Relaxed structures: Cmce CoGe2(111) on I-42d CuBSe2(101)

2 cells of CoGe2(111) on 3 of CuBSe2(101), with [1-10] along [11-1]; the film is strained by +0.7% and −4.5% in the plane and +1.8% along its normal. The learned potential PET-MAD placed the film on the substrate, for up to three pairs of terminations. DFT then relaxed up to 6 Å on each side of the interface, with the rest of the substrate held and the rest of the film rigid, and the same atoms of each slab alone.

The interface (24 B, 32 Co, 24 Cu, 64 Ge and 48 Se atoms), relaxed in r2SCAN+rVV10:
192
Lattice="-2.6367 5.4954 0 -13.1833 -5.4954 0 0 0 46.08" pbc="T T F"
Se -11.901 0.525 6.594
Se -6.628 0.525 6.594
Se -1.355 0.525 6.594
Se -14.73 -1.684 7.292
Se -9.457 -1.684 7.292
Se -4.183 -1.684 7.292
B -10.257 -3.503 7.478
B -7.62 1.992 7.478
B -2.347 1.992 7.478
B -10.555 -0.084 8.012
B -5.281 -0.084 8.012
B -2.645 5.412 8.012
Se -11.946 -3.863 8.408
Se -9.309 1.632 8.408
Se -4.036 1.632 8.408
Cu -13.241 -2.025 9.14
Cu -7.968 -2.025 9.14
Cu -5.331 3.471 9.14
Se -11.615 -0.426 9.766
Se -6.342 -0.426 9.766
Se -1.069 -0.426 9.766
Cu -10.543 -4.206 10.299
Cu -7.906 1.29 10.299
Cu -2.633 1.29 10.299
Se -14.504 -2.399 11.115
Se -9.231 -2.399 11.115
Se -6.594 3.096 11.115
B -10.549 -0.838 11.491
B -5.276 -0.838 11.491
B -2.639 4.658 11.491
Se -12.108 -4.635 12.059
Se -9.472 0.86 12.059
Se -4.198 0.86 12.059
B -13.183 -2.945 12.637
B -7.91 -2.945 12.637
B -5.273 2.55 12.637
Se -11.865 -1.372 13.002
Se -6.592 -1.372 13.002
Se -3.955 4.124 13.002
Cu -13.183 0.435 13.794
Cu -7.91 0.435 13.794
Cu -2.637 0.435 13.794
Se -8.985 -3.37 14.372
Se -6.348 2.125 14.372
Se -1.075 2.125 14.372
Cu -10.547 -1.68 14.95
Cu -5.273 -1.68 14.95
Cu -2.637 3.815 14.95
Se -14.502 0.127 15.742
Se -9.228 0.127 15.742
Se -3.955 0.127 15.742
B -13.183 -3.795 16.107
B -10.547 1.7 16.107
B -5.273 1.7 16.107
Se -12.108 -2.105 16.685
Se -6.835 -2.105 16.685
Se -4.198 3.39 16.685
B -13.183 -0.415 17.264
B -7.91 -0.415 17.264
B -2.637 -0.415 17.264
Se -11.865 1.158 17.629
Se -6.592 1.158 17.629
Se -1.318 1.158 17.629
Cu -10.547 -2.53 18.42
Cu -7.91 2.965 18.42
Cu -2.637 2.965 18.42
Se -14.261 -0.829 18.981
Se -8.961 -0.834 19.027
Se -3.749 -0.818 18.981
Cu -13.243 -4.689 19.599
Cu -10.57 0.815 19.594
Cu -5.377 0.818 19.655
Se -11.887 -2.868 20.27
Se -9.241 2.639 20.342
Se -4.01 2.648 20.296
B -13.186 -1.273 20.696
B -5.328 4.211 20.701
B -7.899 -1.276 20.791
Se -1.625 0.393 21.323
Se -12.074 0.356 21.363
Se -6.817 0.389 21.504
B -10.58 -3.436 21.781
B -2.731 2.112 21.833
B -7.965 2.114 21.896
Se -14.569 -1.776 22.16
Se -6.655 3.719 22.237
Se -9.319 -1.812 22.252
Se -11.783 -3.917 23.335
Cu -2.957 5.325 23.256
Cu -10.921 -0.207 23.475
Cu -5.161 0.08 23.494
Se -9.215 1.711 23.511
Se -3.559 1.852 23.637
Cu -12.882 -1.817 23.873
Cu -4.974 3.698 24.066
Cu -7.867 -1.895 24.237
Ge -5.911 -0.92 25.523
Ge -9.354 -0.329 25.452
Ge -1.282 -0.092 25.451
Ge -6.549 2.571 25.537
Ge -11.801 -3.031 25.674
Ge -13.928 -0.839 25.751
Co -8.817 2.105 25.837
Co -11.591 -0.712 25.94
Co -3.593 -0.603 25.95
Co -14.121 -3.258 26.079
Co -7.854 -1.603 26.755
Co -5.29 1.055 26.84
Ge -10.903 1.476 26.795
Ge -2.993 1.522 26.944
Co -2.622 3.909 26.897
Co -13.165 1.062 26.956
Ge -7.553 0.701 27.324
Ge -12.853 -4.769 27.427
Ge -10.111 -2.062 27.402
Ge -4.88 3.469 27.357
Ge -6.147 -2.532 28.198
Ge -4.473 -0.744 28.248
Ge -14.065 -2.488 28.328
Ge -12.334 -0.769 28.274
Ge -10.986 -3.911 29.241
Ge -8.306 -1.157 29.174
Ge -5.709 1.574 29.186
Ge -3.08 4.342 29.239
Ge -10.321 0.871 29.324
Ge -2.43 0.874 29.369
Co -13.269 -4.312 29.743
Co -10.595 -1.547 29.726
Co -7.981 1.182 29.688
Co -5.346 3.938 29.704
Co -6.992 -2.633 30.57
Co -12.263 0.139 30.573
Co -4.363 0.137 30.574
Co -1.72 2.879 30.609
Ge -12.571 -2.273 30.848
Ge -7.298 3.222 30.848
Ge -9.262 -3.008 31.111
Ge -14.541 -0.285 31.117
Ge -6.631 -0.285 31.117
Ge -3.989 2.488 31.111
Ge -10.505 -0.709 32.036
Ge -2.595 -0.709 32.036
Ge -8.807 1.054 32.033
Ge -0.897 1.054 32.033
Ge -7.41 -2.137 32.961
Ge -12.676 0.633 32.956
Ge -4.766 0.633 32.956
Ge -2.136 3.358 32.961
Ge -12.011 -2.869 33.215
Ge -6.738 2.627 33.215
Co -9.659 -2.533 33.487
Co -14.924 0.211 33.494
Co -7.014 0.211 33.494
Co -4.385 2.962 33.487
Co -13.966 -3.59 34.34
Co -11.312 -0.844 34.338
Co -3.402 -0.844 34.338
Co -8.692 1.905 34.34
Ge -8.986 -0.498 34.65
Ge -3.713 4.997 34.65
Ge -13.578 -1.245 34.854
Ge -5.668 -1.245 34.854
Ge -10.96 1.487 34.853
Ge -3.05 1.487 34.853
Ge -12.212 -4.423 35.809
Ge -10.534 -2.628 35.805
Ge -6.939 1.072 35.809
Ge -5.261 2.868 35.805
Ge -11.739 -0.361 36.74
Ge -3.829 -0.361 36.74
Ge -9.099 2.374 36.745
Ge -1.189 2.374 36.745
Co -8.766 -3.509 37.13
Ge -8.422 -1.122 37.06
Co -14.018 -0.742 37.143
Co -6.108 -0.742 37.143
Co -3.493 1.986 37.13
Ge -3.149 4.374 37.06
Co -13.027 -4.56 38.149
Co -10.424 -1.797 38.127
Co -7.754 0.936 38.149
Co -5.15 3.698 38.127
Ge -10.731 -4.178 38.391
Ge -5.457 1.317 38.391
Ge -12.721 -2.188 38.679
Ge -10.036 0.545 38.723
Ge -2.126 0.545 38.723
Ge -7.448 3.308 38.679
Ge -8.733 -2.865 39.539
Ge -14.76 -0.845 39.539
Ge -6.85 -0.845 39.539
Ge -3.46 2.63 39.539

The strained slab of Cmce CoGe2(111) alone (32 Co and 64 Ge atoms), relaxed in r2SCAN+rVV10:
96
Lattice="-2.6367 5.4954 0 -13.1833 -5.4954 0 0 0 28" pbc="T T F"
Ge -11.84 -2.961 7.002
Ge -9.242 -0.146 6.998
Ge -1.332 -0.146 6.998
Ge -6.567 2.535 7.002
Ge -13.811 -0.95 7.137
Ge -5.901 -0.95 7.137
Co -14.103 -3.303 7.478
Co -11.5 -0.658 7.498
Co -3.59 -0.658 7.498
Co -8.83 2.192 7.478
Co -13.179 1.047 8.249
Co -5.269 1.047 8.249
Co -7.849 -1.589 8.262
Ge -10.909 1.535 8.331
Ge -2.999 1.535 8.331
Co -2.576 3.906 8.262
Ge -12.808 -4.761 8.819
Ge -10.125 -2.057 8.803
Ge -7.535 0.734 8.819
Ge -4.852 3.439 8.803
Ge -12.361 -0.71 9.748
Ge -4.45 -0.71 9.748
Ge -14.046 -2.478 9.753
Ge -6.136 -2.478 9.753
Ge -10.958 -3.909 10.637
Ge -8.317 -1.136 10.645
Ge -5.685 1.587 10.637
Ge -3.044 4.36 10.645
Ge -10.315 0.89 10.809
Ge -2.405 0.89 10.809
Co -10.591 -1.549 11.146
Co -5.318 3.946 11.146
Co -13.238 -4.292 11.158
Co -7.965 1.203 11.158
Co -12.246 0.157 12.043
Co -4.336 0.157 12.043
Co -6.978 -2.606 12.053
Co -1.705 2.89 12.053
Ge -12.556 -2.253 12.303
Ge -7.283 3.243 12.303
Ge -9.247 -2.988 12.567
Ge -14.526 -0.264 12.573
Ge -6.616 -0.264 12.573
Ge -3.974 2.508 12.567
Ge -10.49 -0.689 13.492
Ge -2.58 -0.689 13.492
Ge -8.792 1.074 13.489
Ge -0.882 1.074 13.489
Ge -7.394 -2.117 14.416
Ge -12.661 0.653 14.412
Ge -4.751 0.653 14.412
Ge -2.121 3.378 14.416
Ge -11.996 -2.849 14.671
Ge -6.723 2.647 14.671
Co -9.644 -2.513 14.942
Co -14.909 0.231 14.95
Co -6.999 0.231 14.95
Co -4.37 2.982 14.942
Co -13.95 -3.57 15.796
Co -11.297 -0.824 15.793
Co -3.387 -0.824 15.793
Co -8.677 1.925 15.796
Ge -8.971 -0.478 16.106
Ge -3.697 5.018 16.106
Ge -13.563 -1.225 16.309
Ge -5.653 -1.225 16.309
Ge -10.945 1.507 16.309
Ge -3.035 1.507 16.309
Ge -12.197 -4.403 17.265
Ge -10.519 -2.608 17.261
Ge -6.924 1.092 17.265
Ge -5.246 2.888 17.261
Ge -11.724 -0.341 18.195
Ge -3.814 -0.341 18.195
Ge -9.084 2.394 18.201
Ge -1.174 2.394 18.201
Ge -8.407 -1.102 18.515
Ge -3.134 4.394 18.515
Co -8.751 -3.489 18.585
Co -14.003 -0.721 18.599
Co -6.093 -0.721 18.599
Co -3.478 2.007 18.585
Co -13.012 -4.54 19.604
Co -10.409 -1.777 19.583
Co -7.739 0.956 19.604
Co -5.135 3.719 19.583
Ge -10.716 -4.158 19.847
Ge -5.442 1.338 19.847
Ge -12.706 -2.168 20.135
Ge -7.433 3.328 20.135
Ge -10.021 0.565 20.179
Ge -2.111 0.565 20.179
Ge -8.718 -2.845 20.995
Ge -14.745 -0.825 20.995
Ge -6.835 -0.825 20.995
Ge -3.445 2.65 20.995

The interface (24 B, 32 Co, 24 Cu, 64 Ge and 48 Se atoms), relaxed in r2SCAN+rVV10:
192
Lattice="-2.6367 5.4954 0 -13.1833 -5.4954 0 0 0 48" pbc="T T F"
Se -11.901 0.525 7.355
Se -6.628 0.525 7.355
Se -1.355 0.525 7.355
Se -14.73 -1.684 8.053
Se -9.457 -1.684 8.053
Se -4.183 -1.684 8.053
B -10.257 -3.503 8.239
B -7.62 1.992 8.239
B -2.347 1.992 8.239
B -10.555 -0.084 8.773
B -5.281 -0.084 8.773
B -2.645 5.412 8.773
Se -11.946 -3.863 9.168
Se -9.309 1.632 9.168
Se -4.036 1.632 9.168
Cu -13.241 -2.025 9.901
Cu -7.968 -2.025 9.901
Cu -5.331 3.471 9.901
Se -11.615 -0.426 10.527
Se -6.342 -0.426 10.527
Se -1.069 -0.426 10.527
Cu -10.543 -4.206 11.06
Cu -7.906 1.29 11.06
Cu -2.633 1.29 11.06
Se -14.504 -2.399 11.876
Se -9.231 -2.399 11.876
Se -6.594 3.096 11.876
B -10.549 -0.838 12.252
B -5.276 -0.838 12.252
B -2.639 4.658 12.252
Se -12.108 -4.635 12.82
Se -9.472 0.86 12.82
Se -4.198 0.86 12.82
B -13.183 -2.945 13.398
B -7.91 -2.945 13.398
B -5.273 2.55 13.398
Se -11.865 -1.372 13.763
Se -6.592 -1.372 13.763
Se -3.955 4.124 13.763
Cu -13.183 0.435 14.555
Cu -7.91 0.435 14.555
Cu -2.637 0.435 14.555
Se -8.985 -3.37 15.133
Se -6.348 2.125 15.133
Se -1.075 2.125 15.133
Cu -10.547 -1.68 15.711
Cu -5.273 -1.68 15.711
Cu -2.637 3.815 15.711
Se -14.502 0.127 16.503
Se -9.228 0.127 16.503
Se -3.955 0.127 16.503
B -13.183 -3.795 16.868
B -10.547 1.7 16.868
B -5.273 1.7 16.868
Se -12.108 -2.105 17.446
Se -6.835 -2.105 17.446
Se -4.198 3.39 17.446
B -13.183 -0.415 18.025
B -7.91 -0.415 18.025
B -2.637 -0.415 18.025
Se -11.865 1.158 18.39
Se -6.592 1.158 18.39
Se -1.318 1.158 18.39
Cu -10.547 -2.53 19.181
Cu -7.91 2.965 19.181
Cu -2.637 2.965 19.181
Se -3.694 -0.84 19.745
Se -14.302 -0.819 19.757
Se -8.975 -0.84 19.77
Cu -10.586 0.802 20.341
Cu -13.253 -4.656 20.369
Cu -5.288 0.814 20.384
Se -11.946 -2.805 21.039
Se -9.261 2.612 21.055
Se -3.928 2.628 21.124
B -13.263 -1.252 21.512
B -7.882 -1.284 21.489
B -5.252 4.199 21.468
Se -12.194 0.446 22.041
Se -1.557 0.387 22.146
Se -6.778 0.337 22.197
B -7.889 2.113 22.506
B -10.688 -3.357 22.554
B -2.632 2.13 22.703
Se -6.642 3.71 22.888
Se -9.309 -1.833 22.978
Se -14.511 -1.779 23.099
Cu -10.594 0.061 23.73
Cu -2.918 5.336 24.098
Se -11.843 -3.746 24.201
Se -8.781 1.6 24.28
Se -3.681 1.672 24.409
Cu -8.175 -2.704 24.843
Cu -6.731 0.193 24.788
Cu -4.876 3.631 24.905
Cu -12.767 -1.759 25.246
Ge -4.242 -0.856 25.728
Ge -11.425 0.181 25.914
Ge -3.178 4.766 26.423
Ge -11.024 -3.677 26.576
Ge -8.454 -0.922 26.565
Ge -5.888 1.902 26.607
Ge -14.447 -2.806 26.782
Ge -9.151 2.612 26.83
Co -3.563 2.328 26.93
Co -6.132 -0.475 27.024
Co -14.011 -0.476 27.14
Co -8.829 -3.251 27.153
Co -12.395 -2.204 27.849
Co -9.794 0.501 27.859
Co -1.849 0.646 27.929
Co -7.203 3.295 27.97
Ge -4.142 0.258 28.149
Ge -12.772 -4.539 28.422
Ge -12.092 0.172 28.358
Ge -4.858 3.766 28.399
Ge -10.144 -1.804 28.501
Ge -7.529 0.923 28.48
Ge -2.707 2.415 29.34
Ge -7.931 -3.121 29.386
Ge -14.207 -1.329 29.384
Ge -6.273 -1.32 29.383
Ge -12.007 -2.681 30.27
Ge -9.348 0.075 30.312
Ge -1.443 0.099 30.291
Ge -6.709 2.823 30.303
Ge -4.752 0.835 30.535
Ge -12.671 0.835 30.643
Co -12.362 -5.014 30.819
Co -9.728 -2.274 30.846
Co -7.075 0.465 30.821
Co -4.435 3.236 30.797
Co -13.325 -1.209 31.704
Co -5.415 -1.209 31.704
Co -10.683 1.532 31.692
Co -2.773 1.532 31.692
Ge -7.767 -1.554 31.966
Ge -2.493 3.942 31.966
Ge -13.707 -3.542 32.236
Ge -11.076 -0.819 32.23
Ge -3.166 -0.819 32.23
Ge -8.434 1.953 32.236
Ge -9.833 -3.118 33.156
Ge -14.168 0.615 33.152
Ge -6.258 0.615 33.152
Ge -4.56 2.378 33.156
Ge -12.928 -1.689 34.08
Ge -5.019 -1.689 34.08
Ge -10.298 1.036 34.076
Ge -2.388 1.036 34.076
Ge -8.327 -0.958 34.334
Ge -3.053 4.537 34.334
Co -13.324 -4.037 34.613
Co -10.679 -1.294 34.606
Co -8.051 1.458 34.613
Co -5.406 4.202 34.606
Co -9.026 -2.992 35.445
Co -3.752 2.503 35.445
Co -14.285 -0.241 35.459
Co -6.375 -0.241 35.459
Ge -11.371 -3.313 35.811
Ge -6.098 2.183 35.811
Ge -6.751 -2.589 35.971
Ge -12.025 0.18 35.99
Ge -4.115 0.18 35.99
Ge -1.478 2.906 35.971
Ge -9.812 -1.184 36.9
Ge -4.539 4.311 36.9
Ge -13.393 -4.905 36.956
Ge -8.12 0.59 36.956
Ge -8.558 -3.461 37.81
Ge -3.285 2.034 37.81
Ge -13.866 -0.753 37.858
Ge -5.956 -0.753 37.858
Co -14.222 -3.124 38.265
Ge -11.924 -2.664 38.254
Co -11.599 -0.29 38.297
Co -3.689 -0.29 38.297
Co -8.948 2.371 38.265
Ge -6.651 2.831 38.254
Co -9.854 -1.991 39.129
Co -4.581 3.504 39.129
Co -12.565 -4.794 39.24
Co -7.291 0.702 39.24
Ge -10.302 -4.282 39.637
Ge -5.028 1.213 39.637
Ge -7.608 -1.641 39.764
Ge -9.887 0.26 39.793
Ge -1.977 0.26 39.793
Ge -2.334 3.854 39.764
Ge -13.894 -3.398 40.696
Ge -8.621 2.097 40.696

The strained slab of Cmce CoGe2(111) alone (32 Co and 64 Ge atoms), relaxed in r2SCAN+rVV10:
96
Lattice="-2.6367 5.4954 0 -13.1833 -5.4954 0 0 0 28.8" pbc="T T F"
Ge -10.204 0.85 6.752
Ge -2.294 0.85 6.752
Ge -8.514 -0.859 7.75
Ge -3.24 4.636 7.75
Ge -14.208 -2.785 7.763
Ge -8.935 2.711 7.763
Ge -11.091 -3.686 7.903
Ge -5.818 1.809 7.903
Co -8.807 -3.183 8.313
Co -3.534 2.312 8.313
Co -14.163 -0.509 8.413
Co -6.253 -0.509 8.413
Co -12.443 -2.203 9.206
Co -9.804 0.653 9.234
Co -1.894 0.653 9.234
Co -7.17 3.292 9.206
Ge -12.096 0.178 9.3
Ge -4.186 0.178 9.3
Ge -12.83 -4.525 9.726
Ge -10.162 -1.736 9.684
Ge -7.557 0.97 9.726
Ge -4.888 3.76 9.684
Ge -7.97 -3.079 10.593
Ge -14.199 -1.308 10.645
Ge -6.289 -1.308 10.645
Ge -2.697 2.417 10.593
Ge -11.984 -2.655 11.554
Ge -9.353 0.098 11.568
Ge -1.442 0.098 11.568
Ge -6.711 2.84 11.554
Ge -12.644 0.828 11.736
Ge -4.734 0.828 11.736
Co -12.347 -4.995 12.087
Co -9.714 -2.264 12.072
Co -7.073 0.501 12.087
Co -4.441 3.232 12.072
Co -13.329 -1.192 12.948
Co -5.419 -1.192 12.948
Co -10.686 1.548 12.936
Co -2.776 1.548 12.936
Ge -7.771 -1.537 13.211
Ge -2.497 3.958 13.211
Ge -13.711 -3.526 13.481
Ge -11.08 -0.803 13.475
Ge -3.17 -0.803 13.475
Ge -8.438 1.969 13.481
Ge -9.837 -3.102 14.4
Ge -14.171 0.631 14.397
Ge -6.261 0.631 14.397
Ge -4.564 2.394 14.4
Ge -12.932 -1.673 15.325
Ge -5.022 -1.673 15.325
Ge -10.302 1.052 15.32
Ge -2.392 1.052 15.32
Ge -8.33 -0.942 15.579
Ge -3.057 4.554 15.579
Co -13.328 -4.021 15.858
Co -10.683 -1.277 15.851
Co -8.054 1.474 15.858
Co -5.41 4.218 15.851
Co -9.029 -2.976 16.69
Co -14.289 -0.225 16.704
Co -6.379 -0.225 16.704
Co -3.756 2.52 16.69
Ge -11.375 -3.297 17.056
Ge -6.102 2.199 17.056
Ge -6.755 -2.573 17.216
Ge -12.028 0.196 17.235
Ge -4.118 0.196 17.235
Ge -1.482 2.923 17.216
Ge -9.816 -1.168 18.144
Ge -4.543 4.327 18.144
Ge -13.397 -4.889 18.201
Ge -8.124 0.606 18.201
Ge -8.562 -3.445 19.055
Ge -13.87 -0.737 19.103
Ge -5.96 -0.737 19.103
Ge -3.289 2.05 19.055
Co -14.226 -3.108 19.509
Ge -11.928 -2.648 19.499
Co -11.603 -0.273 19.541
Co -3.693 -0.273 19.541
Co -8.952 2.388 19.509
Ge -6.655 2.847 19.499
Co -9.858 -1.975 20.374
Co -4.585 3.52 20.374
Co -12.568 -4.778 20.485
Co -7.295 0.718 20.485
Ge -10.305 -4.266 20.881
Ge -5.032 1.23 20.881
Ge -7.612 -1.625 21.008
Ge -9.891 0.276 21.038
Ge -1.981 0.276 21.038
Ge -2.338 3.87 21.008
Ge -13.898 -3.382 21.941
Ge -8.625 2.113 21.941

The interface (24 B, 32 Co, 24 Cu, 64 Ge and 48 Se atoms), relaxed in r2SCAN+rVV10:
192
Lattice="-2.6367 5.4954 0 -13.1833 -5.4954 0 0 0 46.08" pbc="T T F"
Se -11.901 0.525 6.715
Se -6.628 0.525 6.715
Se -1.355 0.525 6.715
Se -14.73 -1.684 7.412
Se -9.457 -1.684 7.412
Se -4.183 -1.684 7.412
B -10.257 -3.503 7.598
B -7.62 1.992 7.598
B -2.347 1.992 7.598
B -10.555 -0.084 8.133
B -5.281 -0.084 8.133
B -2.645 5.412 8.133
Se -11.946 -3.863 8.528
Se -9.309 1.632 8.528
Se -4.036 1.632 8.528
Cu -13.241 -2.025 9.26
Cu -7.968 -2.025 9.26
Cu -5.331 3.471 9.26
Se -11.615 -0.426 9.887
Se -6.342 -0.426 9.887
Se -1.069 -0.426 9.887
Cu -10.543 -4.206 10.42
Cu -7.906 1.29 10.42
Cu -2.633 1.29 10.42
Se -14.504 -2.399 11.236
Se -9.231 -2.399 11.236
Se -6.594 3.096 11.236
B -10.549 -0.838 11.611
B -5.276 -0.838 11.611
B -2.639 4.658 11.611
Se -12.108 -4.635 12.179
Se -9.472 0.86 12.179
Se -4.198 0.86 12.179
B -13.183 -2.945 12.757
B -7.91 -2.945 12.757
B -5.273 2.55 12.757
Se -11.865 -1.372 13.122
Se -6.592 -1.372 13.122
Se -3.955 4.124 13.122
Cu -13.183 0.435 13.914
Cu -7.91 0.435 13.914
Cu -2.637 0.435 13.914
Se -8.985 -3.37 14.492
Se -6.348 2.125 14.492
Se -1.075 2.125 14.492
Cu -10.547 -1.68 15.071
Cu -5.273 -1.68 15.071
Cu -2.637 3.815 15.071
Se -14.502 0.127 15.862
Se -9.228 0.127 15.862
Se -3.955 0.127 15.862
B -13.183 -3.795 16.227
B -10.547 1.7 16.227
B -5.273 1.7 16.227
Se -12.108 -2.105 16.806
Se -6.835 -2.105 16.806
Se -4.198 3.39 16.806
B -13.183 -0.415 17.384
B -7.91 -0.415 17.384
B -2.637 -0.415 17.384
Se -11.865 1.158 17.749
Se -6.592 1.158 17.749
Se -1.318 1.158 17.749
Cu -10.547 -2.53 18.541
Cu -7.91 2.965 18.541
Cu -2.637 2.965 18.541
Se -14.288 -0.826 19.112
Se -8.983 -0.847 19.126
Se -3.697 -0.835 19.134
Cu -10.544 0.827 19.68
Cu -5.28 0.824 19.687
Cu -13.305 -4.704 19.766
Se -11.937 -2.879 20.387
Se -9.254 2.653 20.442
Se -3.979 2.654 20.447
B -13.192 -1.282 20.817
B -7.91 -1.278 20.87
B -5.284 4.227 20.893
Se -12.106 0.389 21.383
Se -6.815 0.41 21.423
Se -1.588 0.39 21.602
B -10.623 -3.403 21.862
B -7.966 2.099 21.947
B -2.718 2.153 21.994
Se -14.536 -1.818 22.356
Se -9.32 -1.844 22.361
Se -6.606 3.68 22.392
Cu -5.148 0.164 23.119
Cu -10.631 0.072 23.276
Se -11.508 -3.893 23.612
Se -8.718 1.535 23.71
Cu -2.872 5.331 23.654
Se -3.752 2.017 23.78
Cu -8.27 -3.09 24.116
Cu -13.501 -2.946 24.283
Cu -5.09 3.921 24.573
Ge -12.391 0.184 25.114
Ge -7.094 -1.545 25.456
Ge -14.529 -1.258 25.537
Ge -5.006 -0.036 25.484
Ge -1.006 -0.066 25.997
Ge -6.323 2.562 26.315
Ge -11.573 -2.824 26.387
Ge -8.913 -0.116 26.464
Ge -2.929 1.809 26.546
Ge -10.925 1.912 26.533
Co -13.845 -3.278 26.757
Co -3.212 -0.613 26.797
Co -8.575 2.22 26.916
Co -11.116 -0.579 26.968
Co -12.854 1.146 27.592
Co -4.927 1.105 27.587
Co -2.319 3.928 27.659
Co -7.537 -1.601 27.88
Ge -5.208 -1.277 27.989
Ge -13.17 -1.227 27.97
Ge -12.519 -4.738 28.164
Ge -4.547 3.482 28.206
Ge -9.8 -2.029 28.298
Ge -7.187 0.748 28.281
Ge -3.166 0.288 29.108
Ge -1.505 2.105 29.097
Ge -11.103 0.312 29.173
Ge -9.406 2.063 29.188
Ge -10.649 -3.867 30.05
Ge -5.331 1.652 30.06
Ge -2.728 4.395 30.061
Ge -8.017 -1.089 30.157
Ge -12.618 -1.849 30.333
Ge -4.677 -1.851 30.356
Co -12.92 -4.248 30.568
Co -10.289 -1.516 30.629
Co -7.616 1.265 30.62
Co -4.992 3.999 30.596
Co -14.577 -2.559 31.466
Co -6.667 -2.559 31.466
Co -11.934 0.181 31.479
Co -4.024 0.181 31.479
Ge -9.583 0.526 31.741
Ge -1.673 0.526 31.741
Ge -8.916 -2.981 32.011
Ge -14.184 -0.208 32.005
Ge -6.274 -0.208 32.005
Ge -3.643 2.515 32.011
Ge -12.79 -3.405 32.93
Ge -11.092 -1.642 32.927
Ge -7.516 2.09 32.93
Ge -5.819 3.853 32.927
Ge -7.051 -2.063 33.85
Ge -12.331 0.662 33.855
Ge -4.421 0.662 33.855
Ge -1.778 3.432 33.85
Ge -9.023 -0.069 34.109
Ge -1.113 -0.069 34.109
Co -9.299 -2.485 34.388
Co -14.58 0.266 34.38
Co -6.67 0.266 34.38
Co -4.026 3.01 34.388
Co -13.601 -3.533 35.234
Co -10.985 -0.776 35.236
Co -3.075 -0.776 35.236
Co -8.328 1.963 35.234
Ge -11.246 -3.222 35.598
Ge -5.973 2.273 35.598
Ge -13.245 -1.207 35.771
Ge -5.335 -1.207 35.771
Ge -10.598 1.574 35.772
Ge -2.688 1.574 35.772
Ge -12.798 -5.328 36.669
Ge -9.239 -1.617 36.678
Ge -7.525 0.168 36.669
Ge -3.965 3.879 36.678
Ge -14.037 -3.063 37.589
Ge -11.437 -0.26 37.613
Ge -3.527 -0.26 37.613
Ge -8.764 2.432 37.589
Ge -10.663 -3.852 38.083
Co -8.382 -3.396 38.118
Co -13.699 -0.75 38.102
Co -5.789 -0.75 38.102
Ge -5.39 1.644 38.083
Co -3.109 2.099 38.118
Co -12.73 -4.519 38.92
Co -10.082 -1.668 38.914
Co -7.457 0.977 38.92
Co -4.809 3.827 38.914
Ge -7.776 -1.359 39.208
Ge -2.503 4.136 39.208
Ge -12.325 -2.2 39.423
Ge -9.712 0.632 39.42
Ge -1.802 0.632 39.42
Ge -7.052 3.295 39.423

The strained slab of Cmce CoGe2(111) alone (32 Co and 64 Ge atoms), relaxed in r2SCAN+rVV10:
96
Lattice="-2.6367 5.4954 0 -13.1833 -5.4954 0 0 0 28" pbc="T T F"
Ge -14.856 -1.583 6.962
Ge -6.947 -1.584 6.961
Ge -12.844 0.589 6.962
Ge -4.934 0.589 6.962
Ge -11.551 -2.868 7.854
Ge -8.872 -0.129 7.875
Ge -0.962 -0.129 7.875
Ge -6.277 2.628 7.854
Ge -10.868 1.878 7.961
Ge -2.958 1.878 7.961
Co -13.817 -3.288 8.439
Co -11.16 -0.52 8.395
Co -3.25 -0.52 8.395
Co -8.544 2.208 8.439
Co -7.586 -1.623 9.376
Ge -13.185 -1.19 9.436
Ge -5.276 -1.19 9.436
Co -12.792 1.176 9.389
Co -4.883 1.176 9.389
Co -2.312 3.873 9.377
Ge -12.463 -4.734 9.798
Ge -9.849 -1.989 9.807
Ge -7.19 0.761 9.798
Ge -4.575 3.506 9.807
Ge -11.055 0.289 10.698
Ge -3.146 0.289 10.698
Ge -9.398 2.089 10.703
Ge -1.488 2.089 10.703
Ge -10.644 -3.817 11.686
Ge -8.024 -1.083 11.684
Ge -5.371 1.678 11.686
Ge -2.75 4.413 11.684
Ge -12.624 -1.825 11.86
Ge -4.714 -1.825 11.859
Co -12.923 -4.216 12.19
Co -10.306 -1.467 12.196
Co -7.65 1.279 12.19
Co -5.032 4.029 12.196
Co -14.592 -2.545 13.046
Co -6.682 -2.545 13.046
Co -11.949 0.196 13.058
Co -4.039 0.196 13.058
Ge -9.598 0.541 13.321
Ge -1.688 0.541 13.321
Ge -8.931 -2.966 13.591
Ge -14.198 -0.194 13.585
Ge -6.288 -0.194 13.585
Ge -3.657 2.53 13.591
Ge -12.804 -3.39 14.51
Ge -11.107 -1.628 14.507
Ge -7.531 2.105 14.51
Ge -5.833 3.868 14.507
Ge -7.066 -2.049 15.43
Ge -12.346 0.677 15.434
Ge -4.436 0.677 15.434
Ge -1.793 3.447 15.43
Ge -9.038 -0.055 15.689
Ge -1.128 -0.055 15.689
Co -9.314 -2.471 15.968
Co -14.595 0.281 15.96
Co -6.685 0.281 15.96
Co -4.04 3.025 15.968
Co -13.616 -3.518 16.814
Co -10.999 -0.761 16.815
Co -3.089 -0.761 16.815
Co -8.342 1.977 16.814
Ge -11.261 -3.207 17.177
Ge -5.988 2.288 17.177
Ge -13.26 -1.192 17.351
Ge -5.35 -1.192 17.351
Ge -10.613 1.589 17.352
Ge -2.703 1.589 17.352
Ge -12.813 -5.313 18.249
Ge -7.54 0.182 18.249
Ge -9.253 -1.602 18.258
Ge -3.98 3.893 18.258
Ge -14.052 -3.049 19.169
Ge -11.451 -0.245 19.192
Ge -3.541 -0.245 19.192
Ge -8.779 2.447 19.169
Ge -10.678 -3.837 19.663
Co -8.396 -3.381 19.698
Co -13.713 -0.736 19.682
Co -5.803 -0.736 19.682
Ge -5.404 1.658 19.663
Co -3.123 2.114 19.698
Co -12.745 -4.504 20.5
Co -10.097 -1.654 20.493
Co -7.472 0.991 20.5
Co -4.824 3.842 20.493
Ge -7.791 -1.344 20.788
Ge -2.517 4.151 20.788
Ge -12.339 -2.185 21.003
Ge -9.727 0.647 21
Ge -1.817 0.647 21
Ge -7.066 3.31 21.003
